Relaxed surfaces of Cs5Se12Y6Cu (P-62m)

Miller indices refer to the conventional cell with roughly a = 7.2 Å, c = 33.5 Å. A slab's termination, or an adsorbate's site, needn't be the most stable one. Unless it was free, the lattice is the bulk crystal's, which may come from another functional.

A (21-31) slab (50 Cs, 10 Cu, 120 Se and 60 Y atoms), relaxed in r2SCAN+rVV10 with the first 127 atoms held:
240
Lattice="19.1441 0 0 6.8372 33.7428 0 0 0 31.1278" pbc="T T F"
Se 9.572 2.201 12.488
Se 5.47 13.86 12.517
Cs 20.512 24.642 12.484
Y 15.925 3.776 12.575
Se 3.238 5.374 12.695
Cs 18.232 16.456 12.7
Se 14.093 27.54 12.656
Y 7.784 29.138 12.789
Cs 9.572 8.27 12.915
Se 5.47 19.051 12.882
Se 20.512 30.711 12.911
Y 11.851 20.618 12.992
Se 3.205 10.673 13.079
Se 18.23 22.182 13.117
Cs 14.12 33.3 13.085
Y 15.954 12.238 13.195
Se 13.674 2.145 13.276
Se 9.572 13.806 13.305
Y 0.947 3.72 13.374
Se 7.255 5.32 13.466
Cs 22.335 16.4 13.487
Cu 24.614 27.208 13.456
Se 18.223 27.479 13.525
Y 11.844 29.079 13.625
Cs 13.674 8.214 13.703
Se 9.572 18.995 13.67
Se 24.614 30.642 13.698
Y 15.954 20.562 13.78
Se 7.282 10.618 13.862
Se 22.349 22.128 13.886
Cs 18.23 33.243 13.894
Y 20.056 12.183 13.982
Se 17.777 2.104 14.064
Se 13.674 13.75 14.092
Cs 9.572 24.531 14.059
Y 5.007 3.661 14.211
Se 22.382 27.428 14.247
Se 11.386 5.259 14.335
Cu 17.777 5.538 14.306
Cs 7.293 16.345 14.275
Y 15.925 29.028 14.351
Se 13.674 18.94 14.457
Se 9.572 30.6 14.487
Y 20.056 20.507 14.568
Se 11.392 10.561 14.674
Se 7.282 22.073 14.668
Cs 22.347 33.189 14.664
Y 5.014 12.127 14.769
Cs 13.674 24.475 14.847
Se 2.735 2.034 14.851
Y 9.088 3.61 14.937
Se 17.777 13.694 14.88
Se 7.255 27.374 15.018
Se 15.545 5.208 15.058
Cs 11.395 16.289 15.063
Se 17.777 18.885 15.245
Y 20.091 28.972 15.151
Cs 2.735 8.104 15.278
Se 13.674 30.545 15.274
Se 15.512 10.507 15.442
Y 5.014 20.452 15.355
Cs 7.283 33.134 15.448
Se 11.392 22.016 15.48
Se 6.837 1.979 15.638
Y 9.116 12.072 15.557
Y 13.254 3.554 15.737
Se 21.879 13.639 15.667
Se 19.562 5.154 15.829
Cs 15.498 16.234 15.85
Cu 17.777 27.041 15.819
Se 11.386 27.313 15.887
Se 21.879 18.829 16.033
Y 24.151 28.913 15.987
Cs 6.837 8.048 16.065
Y 9.116 20.396 16.143
Se 17.777 30.475 16.061
Se 19.589 10.452 16.225
Se 15.512 21.962 16.248
Y 13.218 12.017 16.345
Cs 11.393 33.077 16.257
Se 10.939 1.937 16.427
Cs 21.879 24.365 16.422
Se 6.837 13.584 16.455
Y 17.314 3.495 16.573
Cs 19.6 16.179 16.637
Se 15.545 27.262 16.61
Se 4.549 5.093 16.698
Cu 10.939 5.371 16.669
Y 9.088 28.862 16.714
Se 6.837 18.773 16.82
Se 21.879 30.434 16.849
Y 13.218 20.341 16.93
Se 4.555 10.395 17.037
Se 19.589 21.907 17.031
Cs 15.51 33.023 17.027
Y 17.321 11.961 17.132
Se 15.042 1.868 17.213
Se 10.939 13.528 17.242
Cs 6.837 24.309 17.21
Y 2.251 3.444 17.3
Se 8.708 5.042 17.42
Cs 4.558 16.123 17.425
Se 19.562 27.208 17.381
Y 13.254 28.805 17.514
Cs 15.042 7.937 17.641
Se 10.939 18.719 17.608
Se 6.837 30.378 17.637
Y 17.321 20.285 17.718
Se 8.675 10.341 17.805
Se 4.555 21.85 17.843
Cs 19.59 32.968 17.81
Y 21.423 11.906 17.92
Se 19.144 1.813 18.001
Se 15.042 13.473 18.03
Y 6.417 3.387 18.1
Se 12.725 4.988 18.192
Cs 8.661 16.068 18.213
Cu 10.939 26.875 18.182
Se 23.693 27.147 18.25
Cs 19.144 7.882 18.428
Se 15.042 18.663 18.395
Y 17.314 28.747 18.35
Se 10.939 30.309 18.423
Y 21.423 20.23 18.506
Se 12.751 10.285 18.587
Se 8.675 21.796 18.611
Cs 23.7 32.911 18.619
Cs 4.276 11.837 6.748
Se 12.643 28.013 8.84
Se 20.926 11.391 8.975
Cs 8.046 8.54 9.139
Cs 23.043 24.847 9.306
Se 16.9 27.984 9.517
Se 5.807 5.388 9.599
Se 5.97 11.396 9.636
Se 20.879 22.158 9.877
Cs 8.367 24.593 9.949
Y 10.599 29.428 10.02
Se 20.965 27.851 10.319
Se 10.033 5.414 10.361
Y 18.84 12.532 10.42
Y 3.755 3.751 10.545
Cs 16.112 8.287 10.471
Y 14.691 29.157 10.491
Se 8.269 30.743 10.487
Se 5.951 22.166 10.567
Se 9.982 10.998 10.694
Se 1.42 2.413 10.869
Se 16.564 13.892 10.867
Cs 25.129 33.375 10.92
Se 14.183 5.149 11.017
Cs 20.722 8.379 10.971
Y 3.696 12.312 10.971
Y 18.857 20.631 10.975
Cs 16.169 24.595 11.008
Y 7.857 4.011 11.109
Cu 12.338 27.318 11.07
Se 16.538 19.242 11.229
Se 5.914 27.612 11.222
Y 18.669 29.053 11.279
Cs 14.25 16.508 11.415
Se 10.031 22.058 11.438
Y 22.846 20.858 11.522
Se 12.392 30.857 11.45
Se 14.089 10.839 11.568
Y 7.748 12.273 11.722
Se 5.566 2.199 11.79
Se 20.641 13.969 11.807
Y 11.836 4.004 11.888
Cu 5.494 5.731 11.916
Se 18.212 5.407 12.029
Se 10.101 27.51 11.962
Y 22.695 29.011 12.02
Cs 10.009 33.353 12.1
Se 20.662 19.04 12.154
Se 16.429 30.732 12.156
Se 18.288 10.622 12.286
Y 7.718 20.768 12.311
Se 14.073 22.147 12.337
Y 11.819 12.118 12.487
Y 6.408 12.01 18.636
Se 4.113 1.68 18.754
Y 10.376 3.131 18.818
Se 19.095 13.527 18.798
Cs 14.662 24.227 18.85
Se 8.608 27.062 18.919
Cu 4.106 5.332 18.996
Y 21.277 28.858 18.952
Cs 12.732 15.992 19.053
Se 19.084 18.507 19.145
Y 6.405 20.017 19.197
Se 15.106 30.21 19.225
Y 14.244 3.202 19.436
Se 16.722 10.21 19.366
Y 10.484 11.908 19.386
Se 12.705 21.609 19.526
Se 8.207 1.646 19.581
Se 4.14 13.385 19.565
Cs 8.618 32.822 19.67
Se 16.795 4.449 19.773
Se 1.826 4.846 19.777
Cs 19.277 24.047 19.76
Se 12.595 27.14 19.815
Y 6.528 28.814 19.823
Se 4.139 18.53 19.917
Cs 16.778 15.928 20.048
Y 10.451 19.951 19.982
Se 19.127 30.095 20.097
Y 14.503 11.91 20.206
Se 16.684 21.739 20.176
Se 20.753 10.324 20.254
Se 8.215 13.219 20.436
Y 10.337 28.542 20.417
Cs 12.783 32.745 20.407
Se 12.276 1.646 20.452
Se 5.858 4.837 20.488
Cu 23.197 27.469 20.471
Y 19.153 2.782 20.568
Y 18.496 11.704 20.736
Cs 21.014 15.899 20.791
Se 8.177 18.543 20.836
Y 14.495 19.832 20.803
Y 3.726 3.255 20.96
Cu 16.419 2.621 21.106
Se 20.772 21.385 21.115
Se 23.196 29.66 21.131
Cs 16.852 32.662 21.174
Se 12.271 13.179 21.251
Y 18.455 20.031 21.317
Cs 5.92 15.818 21.485
Se 12.265 18.4 21.635
Se 8.3 29.872 21.705
Se 17.346 0.726 21.765
Se 16.418 12.937 22.082
Cs 21.163 32.53 22.097
Se 1.947 1.643 22.246
Cs 9.999 15.733 22.329
Se 16.43 18.588 22.506
Cs 14.366 15.673 23.254
Cs 7.176 32.604 23.75

A (11-22) slab (30 Cs, 6 Cu, 72 Se and 36 Y atoms), relaxed in r2SCAN+rVV10 with the first 61 atoms held:
144
Lattice="12.5328 0 0 0 34.4285 0 0 0 28.5439" pbc="T T F"
Se 2.089 1.777 12.307
Se 6.266 1.79 12.31
Se 10.444 1.777 12.307
Se 0 18.998 12.309
Se 4.178 18.997 12.309
Se 8.355 18.997 12.309
Cs 2.089 16.2 12.941
Cs 6.266 16.2 12.941
Cs 10.444 16.2 12.941
Cs 4.189 33.416 12.935
Cs 8.344 33.416 12.935
Cu 6.266 5.156 13.034
Cs 0 33.412 12.954
Y 0 11.868 13.243
Y 4.178 11.868 13.243
Y 8.355 11.868 13.243
Y 2.121 29.086 13.225
Y 10.412 29.086 13.225
Y 6.266 29.074 13.28
Cs 4.178 24.422 13.475
Cs 8.355 24.422 13.475
Cs 2.089 7.725 13.586
Cs 10.444 7.725 13.586
Cu 0 26.992 14.027
Se 4.221 4.638 14.131
Se 8.312 4.638 14.131
Se 2.076 21.816 14.141
Se 10.457 21.816 14.141
Se 0 4.622 14.204
Se 6.266 21.811 14.163
Se 6.266 13.15 14.752
Se 2.089 13.15 14.753
Se 10.444 13.15 14.753
Se 0 30.357 14.751
Se 4.178 30.371 14.754
Se 8.355 30.371 14.754
Y 2.121 2.816 14.979
Y 6.266 2.804 15.034
Y 10.412 2.816 14.979
Y 0 20.026 14.997
Y 4.178 20.026 14.997
Y 8.355 20.026 14.997
Se 2.046 27.013 15.24
Se 10.487 27.013 15.24
Se 0 9.823 15.286
Se 4.191 9.828 15.264
Se 8.342 9.828 15.264
Se 6.266 26.997 15.313
Se 0 1.03 15.848
Se 4.178 1.016 15.845
Se 8.355 1.016 15.845
Se 2.089 18.237 15.846
Se 6.266 18.237 15.846
Se 10.444 18.237 15.846
Cs 0 15.44 16.478
Cs 4.178 15.44 16.478
Cs 8.355 15.44 16.478
Cs 2.077 32.656 16.472
Cs 6.266 32.652 16.491
Cs 10.455 32.656 16.472
Cu 0 4.395 16.571
Se 4.094 11.537 8.176
Se 8.439 11.537 8.176
Se 6.266 28.783 8.355
Cs 4.005 8.296 9.698
Cs 8.528 8.296 9.698
Y 6.266 12.314 9.742
Cs 2.152 24.97 9.757
Cs 10.38 24.97 9.757
Y 2.377 12.579 9.941
Y 10.155 12.579 9.941
Y 4.285 29.833 10.038
Y 8.247 29.833 10.038
Se 0 22.321 10.373
Cu 6.266 27.67 10.453
Se 2.081 5.213 10.593
Se 10.452 5.213 10.593
Se 4.177 22.411 10.57
Se 8.355 22.411 10.57
Se 6.266 5.293 10.682
Se 0 13.784 10.869
Se 4.299 13.918 11.23
Se 8.234 13.918 11.23
Se 2.219 31.054 11.21
Se 10.314 31.054 11.21
Se 6.266 31.186 11.359
Y 0 3.722 11.548
Y 4.104 3.666 11.53
Y 8.429 3.666 11.53
Y 2.084 20.858 11.576
Y 6.266 20.864 11.586
Y 10.449 20.858 11.576
Se 2.075 10.571 11.735
Se 10.458 10.571 11.735
Se 4.241 27.664 11.732
Se 8.291 27.664 11.732
Se 6.266 10.447 11.762
Se 0 27.693 11.839
Y 2.123 11.296 16.728
Y 10.41 11.296 16.728
Y 0 28.544 16.75
Y 4.047 28.326 16.774
Y 8.486 28.326 16.774
Y 6.266 11.051 16.953
Cs 2.23 23.574 17.212
Cs 10.302 23.574 17.212
Cs 3.974 6.993 17.317
Cs 8.559 6.993 17.317
Cu 6.266 26.084 17.457
Se 2 3.818 17.762
Se 10.533 3.818 17.762
Se 0 20.924 17.818
Se 4.184 20.878 17.795
Se 8.349 20.878 17.795
Se 6.266 3.898 17.935
Se 0 12.241 18.326
Se 4.111 12.41 18.301
Se 8.422 12.41 18.301
Se 2.06 29.662 18.306
Se 10.473 29.662 18.306
Y 0 1.827 18.443
Y 3.983 1.905 18.376
Y 8.55 1.905 18.376
Y 6.266 19.035 18.448
Se 6.266 29.69 18.429
Y 2.108 19.022 18.451
Y 10.424 19.022 18.451
Se 6.266 8.93 18.727
Se 4.238 26.24 18.724
Se 8.294 26.24 18.724
Se 2.077 0.244 19.472
Se 10.456 0.244 19.472
Se 0 17.416 19.471
Se 4.178 17.405 19.491
Se 8.355 17.405 19.491
Se 6.266 0.425 19.762
Cu 6.266 2.692 19.866
Y 6.266 27.427 19.911
Cs 6.266 14.542 20.186
Cs 2.07 14.578 20.207
Cs 10.463 14.578 20.207
Cs 0 31.723 20.243
Cs 4.1 31.858 20.306
Cs 8.433 31.858 20.306

A (11-21) slab (30 Cs, 6 Cu, 72 Se and 36 Y atoms), relaxed in r2SCAN+rVV10 with the first 66 atoms held:
144
Lattice="12.5328 0 0 6.2664 33.8534 0 0 0 29.6124" pbc="T T F"
Cs 6.266 33.336 12.442
Cs 10.455 33.339 12.423
Cs 14.61 33.339 12.423
Se 6.266 13.76 12.751
Se 10.444 13.76 12.751
Se 14.622 13.76 12.751
Se 4.221 5.23 13.022
Se 8.312 5.23 13.022
Se 12.533 5.222 13.096
Y 8.387 29.062 13.164
Y 12.533 29.056 13.219
Y 16.678 29.062 13.164
Se 6.266 18.934 13.307
Se 10.444 18.933 13.307
Se 14.622 18.933 13.307
Se 4.191 10.51 13.607
Se 8.342 10.51 13.607
Se 12.533 10.507 13.629
Cs 10.444 24.451 13.9
Cs 14.622 24.451 13.9
Y 2.121 3.506 14.056
Y 6.266 3.5 14.111
Y 10.412 3.506 14.056
Cs 4.178 16.218 14.228
Cs 8.355 16.218 14.228
Cs 12.533 16.218 14.228
Cu 6.266 27.064 14.181
Se 6.266 30.486 14.548
Se 10.444 30.5 14.55
Se 14.622 30.5 14.55
Se 4.191 21.928 14.834
Se 8.342 21.928 14.834
Se 12.533 21.925 14.856
Y 6.266 11.941 14.981
Y 10.444 11.941 14.981
Y 14.621 11.941 14.981
Se 4.178 1.807 15.105
Se 8.355 1.807 15.105
Se 12.533 1.821 15.106
Se 8.312 27.211 15.384
Se 16.754 27.211 15.384
Cu 12.533 5.243 15.474
Se 12.533 27.203 15.459
Cs 4.178 7.856 15.755
Cs 8.355 7.856 15.755
Y 6.266 20.237 15.872
Y 10.444 20.237 15.873
Y 14.621 20.237 15.873
Cs 12.533 32.95 16.039
Cs 8.344 32.952 16.02
Cs 16.722 32.952 16.02
Se 4.178 13.374 16.348
Se 8.355 13.374 16.348
Se 12.533 13.373 16.348
Se 2.046 4.843 16.619
Se 10.487 4.843 16.619
Se 6.266 4.835 16.693
Y 6.266 28.67 16.817
Y 10.412 28.676 16.761
Y 14.654 28.676 16.761
Se 4.178 18.546 16.904
Se 8.355 18.546 16.904
Se 12.533 18.547 16.904
Se 2.076 10.123 17.204
Se 6.266 10.121 17.226
Se 10.457 10.123 17.204
Se 8.347 28.117 8.341
Se 16.719 28.117 8.341
Cs 4.007 8.694 8.44
Cs 8.526 8.694 8.44
Se 12.533 27.87 8.519
Se 2.093 5.427 9.428
Se 10.44 5.427 9.428
Se 6.266 5.537 9.522
Cs 8.58 24.687 9.703
Cs 16.486 24.687 9.703
Y 6.266 29.167 9.721
Y 10.388 29.16 9.748
Y 14.678 29.16 9.748
Se 6.266 11.053 9.935
Se 2.095 11.094 10
Se 10.438 11.094 10
Y 4.108 3.995 10.547
Y 8.425 3.995 10.547
Y 12.533 4.064 10.556
Cu 12.533 27.27 10.769
Se 8.353 30.825 11.047
Se 12.533 30.808 11.049
Se 16.713 30.825 11.047
Se 6.266 22.115 11.067
Se 10.446 22.147 11.224
Se 14.62 22.147 11.224
Y 4.195 12.205 11.465
Y 8.338 12.205 11.465
Y 12.533 12.215 11.482
Se 2.07 2.224 11.571
Se 6.266 2.23 11.589
Se 10.463 2.224 11.571
Cu 6.266 5.667 11.864
Se 6.266 27.423 11.925
Cs 2.092 8.181 11.995
Cs 10.441 8.181 11.995
Se 10.48 27.455 12.012
Se 14.586 27.455 12.012
Y 4.199 20.734 12.36
Y 8.334 20.734 12.36
Y 12.533 20.71 12.385
Y 3.951 2.968 17.501
Y 8.582 2.968 17.501
Y 12.533 2.944 17.57
Cs 8.514 23.935 17.67
Cs 16.552 23.935 17.67
Cs 6.266 15.794 17.866
Cs 10.449 15.793 17.856
Cs 14.616 15.793 17.856
Cu 12.533 27.232 17.901
Se 8.374 29.921 18.268
Se 16.691 29.921 18.268
Y 4.15 11.687 18.483
Y 8.383 11.687 18.483
Y 12.533 11.659 18.464
Se 12.533 29.612 18.491
Se 6.266 21.438 18.599
Se 10.452 21.373 18.596
Se 14.613 21.373 18.596
Se 2.06 1.408 18.759
Se 10.472 1.408 18.759
Cu 6.266 3.928 18.786
Se 6.266 1.67 19.048
Y 4.16 19.583 19.416
Y 8.373 19.583 19.416
Y 12.533 19.593 19.413
Cs 6.266 32.396 19.774
Cs 10.418 32.414 19.806
Cs 14.647 32.414 19.806
Se 6.266 12.84 19.993
Se 10.453 12.855 20.002
Se 14.613 12.855 20.002
Se 6.266 18.107 20.613
Se 10.443 18.078 20.615
Se 14.622 18.078 20.615
Cs 4.182 15.305 21.583
Cs 8.351 15.305 21.583
Cs 12.533 15.306 21.593

A (11-21) slab (50 Cs, 10 Cu, 120 Se and 60 Y atoms), relaxed in r2SCAN+rVV10 with the first 66 atoms held:
240
Lattice="12.5328 0 0 6.2664 33.8534 0 0 0 36.8067" pbc="T T F"
Cs 12.533 32.95 16.039
Cs 8.344 32.952 16.02
Cs 16.722 32.952 16.02
Se 4.178 13.374 16.348
Se 8.355 13.374 16.348
Se 12.533 13.373 16.348
Se 2.046 4.843 16.619
Se 10.487 4.843 16.619
Se 6.266 4.835 16.693
Y 6.266 28.67 16.817
Y 10.412 28.676 16.761
Y 14.654 28.676 16.761
Se 4.178 18.546 16.904
Se 8.355 18.546 16.904
Se 12.533 18.547 16.904
Se 2.076 10.123 17.204
Se 6.266 10.121 17.226
Se 10.457 10.123 17.204
Cs 8.355 24.064 17.497
Cs 16.71 24.064 17.497
Y 4.145 3.12 17.653
Y 8.387 3.12 17.653
Y 12.533 3.114 17.708
Cs 6.266 15.831 17.825
Cs 10.444 15.831 17.825
Cs 14.621 15.831 17.825
Cu 12.533 26.677 17.778
Se 8.355 30.113 18.147
Se 12.533 30.1 18.146
Se 16.71 30.113 18.147
Se 10.457 21.541 18.431
Se 14.609 21.541 18.431
Se 6.266 21.539 18.453
Y 4.178 11.554 18.578
Y 8.355 11.554 18.578
Y 12.533 11.554 18.578
Se 2.089 1.42 18.702
Se 6.266 1.434 18.703
Se 10.444 1.42 18.702
Se 10.487 26.825 18.982
Se 14.578 26.825 18.982
Cu 6.266 4.857 19.071
Se 6.266 26.817 19.056
Cs 2.089 7.47 19.352
Cs 10.444 7.47 19.352
Y 4.178 19.851 19.47
Y 8.355 19.851 19.47
Y 12.533 19.851 19.47
Cs 6.266 32.563 19.637
Cs 10.455 32.565 19.617
Cs 14.61 32.565 19.617
Se 6.266 12.986 19.945
Se 10.444 12.987 19.945
Se 14.622 12.987 19.945
Se 4.221 4.456 20.216
Se 8.312 4.456 20.216
Se 12.533 4.448 20.29
Y 8.387 28.289 20.358
Y 12.533 28.283 20.414
Y 16.678 28.289 20.358
Se 6.266 18.16 20.501
Se 10.444 18.16 20.501
Se 14.622 18.16 20.501
Se 4.191 9.736 20.801
Se 8.342 9.736 20.801
Se 12.533 9.734 20.823
Se 8.341 28.008 8.286
Se 16.724 28.008 8.286
Cs 3.975 8.578 8.37
Cs 8.558 8.578 8.37
Se 12.533 27.669 8.545
Se 2.101 5.561 9.469
Se 10.432 5.561 9.469
Cs 8.613 24.687 9.629
Cs 16.453 24.687 9.629
Se 6.266 5.803 9.739
Y 6.266 28.988 9.73
Y 10.386 29.029 9.709
Y 14.679 29.029 9.709
Se 6.266 10.807 9.982
Se 2.089 10.931 10.015
Se 10.443 10.931 10.015
Y 12.533 4.228 10.626
Y 4.121 4.197 10.665
Y 8.412 4.197 10.665
Cu 12.533 27.191 10.824
Se 12.533 30.734 10.906
Se 8.335 30.693 10.976
Se 16.731 30.693 10.976
Se 6.266 22.282 11.126
Se 10.455 22.248 11.253
Se 14.61 22.248 11.253
Se 2.069 2.334 11.495
Se 6.266 2.331 11.461
Se 10.464 2.334 11.495
Y 4.208 11.988 11.492
Y 8.324 11.988 11.492
Y 12.533 12.019 11.515
Se 6.266 27.338 12.036
Se 10.483 27.456 12.041
Se 14.582 27.456 12.041
Cs 6.266 33.315 12.019
Cs 10.432 33.326 11.973
Cs 14.634 33.326 11.973
Cu 6.266 5.814 12.088
Cs 2.125 8.109 12.106
Cs 10.408 8.109 12.106
Y 4.21 20.875 12.413
Y 8.323 20.875 12.413
Y 12.533 20.851 12.469
Se 6.266 13.613 12.646
Se 10.427 13.614 12.66
Se 14.638 13.614 12.66
Se 12.533 5.312 13.219
Se 6.266 19.046 13.236
Se 10.427 19.051 13.249
Se 14.639 19.051 13.249
Y 8.366 29.026 13.178
Y 16.7 29.026 13.178
Y 12.533 29.129 13.193
Se 4.233 5.277 13.255
Se 8.3 5.277 13.255
Se 4.195 10.402 13.728
Se 8.337 10.402 13.728
Se 12.533 10.382 13.741
Cs 12.533 16.235 13.842
Cs 4.18 16.232 13.853
Cs 8.352 16.232 13.853
Cs 10.392 24.53 13.917
Cs 14.674 24.53 13.917
Y 2.106 3.457 14.032
Y 10.426 3.457 14.032
Y 6.266 3.4 14.053
Cu 6.266 26.965 14.339
Se 6.266 30.466 14.61
Se 10.426 30.504 14.601
Se 14.639 30.504 14.601
Se 4.206 21.954 14.932
Se 8.326 21.954 14.932
Y 6.266 11.934 15.008
Y 10.446 11.929 14.994
Y 14.62 11.929 14.994
Se 12.533 21.99 14.992
Se 4.167 1.782 15.15
Se 8.365 1.782 15.15
Se 12.533 1.808 15.153
Se 8.315 27.172 15.521
Se 12.533 27.183 15.502
Se 16.75 27.172 15.521
Cu 12.533 5.265 15.553
Cs 4.173 7.765 15.849
Cs 8.36 7.765 15.849
Y 6.266 20.205 15.881
Y 10.444 20.222 15.878
Y 14.621 20.222 15.878
Cs 10.438 23.74 21.089
Cs 14.627 23.74 21.089
Y 2.128 2.743 21.165
Y 6.266 2.744 21.231
Y 10.405 2.743 21.165
Cs 4.177 15.449 21.331
Cs 8.356 15.449 21.331
Cs 12.533 15.448 21.324
Cu 6.266 26.37 21.397
Se 6.266 29.79 21.685
Se 10.449 29.794 21.726
Se 14.616 29.794 21.726
Y 6.266 11.146 22.134
Se 4.178 21.173 22.086
Se 8.354 21.173 22.086
Se 12.533 21.162 22.084
Se 4.197 0.981 22.215
Se 8.335 0.981 22.215
Se 12.533 0.994 22.183
Y 2.09 11.149 22.155
Y 10.443 11.149 22.155
Cu 12.533 4.369 22.663
Se 8.269 26.522 22.732
Se 16.797 26.522 22.732
Se 12.533 26.515 22.798
Y 6.266 19.492 23.041
Y 10.451 19.476 23.059
Y 14.614 19.476 23.059
Cs 4.061 7.109 23.193
Cs 8.472 7.109 23.193
Cs 8.336 32.168 23.197
Cs 16.73 32.168 23.197
Se 4.188 12.684 23.447
Se 8.345 12.684 23.447
Se 12.533 12.686 23.446
Cs 12.533 32.165 23.365
Se 2.013 3.935 23.865
Se 10.519 3.935 23.865
Y 10.351 28.147 23.906
Y 14.715 28.147 23.906
Y 6.266 28.235 23.936
Se 4.19 17.708 23.992
Se 8.342 17.708 23.992
Se 12.533 17.694 23.991
Se 6.266 4.029 24.053
Se 2.083 9.508 24.55
Se 6.266 9.465 24.549
Se 10.45 9.508 24.55
Y 12.533 2.036 24.716
Y 3.99 2.11 24.66
Y 8.543 2.11 24.66
Cs 8.539 23.151 24.932
Cs 16.527 23.151 24.932
Cs 6.266 15.047 25.033
Cs 10.44 15.045 25.012
Cs 14.625 15.045 25.012
Cu 12.533 26.845 25.238
Se 8.352 29.39 25.433
Se 16.713 29.39 25.433
Se 12.533 29.276 25.511
Y 4.164 11.1 25.687
Y 8.368 11.1 25.687
Y 12.533 11.089 25.683
Se 6.266 20.633 25.77
Se 10.458 20.553 25.766
Se 14.608 20.553 25.766
Se 2.081 0.561 25.93
Se 10.452 0.561 25.93
Cu 6.266 3.019 26.101
Se 6.266 0.747 26.198
Y 4.165 18.758 26.525
Y 8.368 18.758 26.525
Y 12.533 18.754 26.527
Cs 6.266 31.744 27.133
Se 6.266 12.229 27.222
Se 10.444 12.252 27.223
Se 14.621 12.252 27.223
Cs 10.415 31.719 27.176
Cs 14.65 31.719 27.176
Se 6.266 17.338 27.777
Se 10.439 17.299 27.773
Se 14.626 17.299 27.773
Cs 4.185 14.622 28.857
Cs 8.348 14.622 28.857
Cs 12.533 14.619 28.862

A (0001) slab (20 Cs, 4 Cu, 48 Se and 24 Y atoms), relaxed in r2SCAN+rVV10 with the first 66 atoms held:
96
Lattice="7.2358 0 0 0 12.5328 0 0 0 50.0395" pbc="T T F"
Se 4.874 0 13.966
Se 1.181 2.046 13.966
Se 4.799 4.221 13.966
Se 1.256 6.266 13.966
Se 4.799 8.312 13.966
Se 1.181 10.487 13.966
Cu 0 0 14.241
Cu 3.618 6.266 14.241
Cs 3.618 2.089 16.869
Cs 0 4.178 16.869
Cs 0 8.355 16.869
Cs 3.618 10.444 16.869
Se 4.839 0 19.278
Se 1.198 2.076 19.278
Se 4.816 4.191 19.278
Se 1.221 6.266 19.278
Se 4.816 8.342 19.278
Se 1.198 10.457 19.278
Y 2.412 0 20.847
Y 6.03 2.089 20.847
Y 2.412 4.178 20.847
Y 6.03 6.266 20.847
Y 2.412 8.355 20.847
Y 6.03 10.444 20.847
Se 0 0 22.418
Se 3.618 2.089 22.419
Se 0 4.178 22.419
Se 3.618 6.266 22.418
Se 0 8.355 22.419
Se 3.618 10.444 22.419
Cs 4.824 0 25.02
Cs 1.206 2.089 25.02
Cs 4.824 4.178 25.02
Cs 1.206 6.266 25.02
Cs 4.824 8.355 25.02
Cs 1.206 10.444 25.02
Se 0 0 27.622
Se 3.618 2.089 27.621
Se 0 4.178 27.621
Se 3.618 6.266 27.622
Se 0 8.355 27.621
Se 3.618 10.444 27.621
Y 2.412 0 29.192
Y 6.03 2.089 29.192
Y 2.412 4.178 29.192
Y 6.03 6.266 29.192
Y 2.412 8.355 29.192
Y 6.03 10.444 29.192
Se 4.839 0 30.762
Se 1.198 2.076 30.762
Se 4.816 4.191 30.762
Se 1.221 6.266 30.762
Se 4.816 8.342 30.762
Se 1.198 10.457 30.762
Cs 3.618 2.089 33.17
Cs 0 4.178 33.17
Cs 0 8.355 33.17
Cs 3.618 10.444 33.17
Cu 0 0 35.798
Cu 3.618 6.266 35.798
Se 4.874 0 36.074
Se 1.181 2.046 36.074
Se 4.799 4.221 36.074
Se 1.256 6.266 36.074
Se 4.799 8.312 36.074
Se 1.181 10.487 36.074
Cs 1.274 6.602 8.442
Cs 4.883 12.271 8.433
Cs 4.828 4.158 8.464
Se 0.034 4.205 10.75
Se 0.007 0.013 10.8
Se 3.623 2.068 10.762
Se 3.633 6.265 10.802
Se 7.209 8.386 10.819
Se 3.592 10.404 10.803
Y 6.031 2.102 12.337
Y 6 10.426 12.336
Y 2.43 12.509 12.319
Y 2.402 4.133 12.36
Y 6.08 6.289 12.362
Y 2.38 8.409 12.362
Y 2.466 0.016 37.698
Y 5.998 2.144 37.712
Y 2.385 4.136 37.702
Y 6.059 6.249 37.681
Y 2.404 8.367 37.682
Y 6.017 10.418 37.681
Se 7.211 4.217 39.232
Se 3.591 6.236 39.198
Se 0.003 0.021 39.257
Se 3.625 2.078 39.257
Se 0.013 8.355 39.259
Se 3.649 10.418 39.293
Cs 1.22 2.331 41.603
Cs 4.854 7.998 41.6
Cs 1.198 10.5 41.577
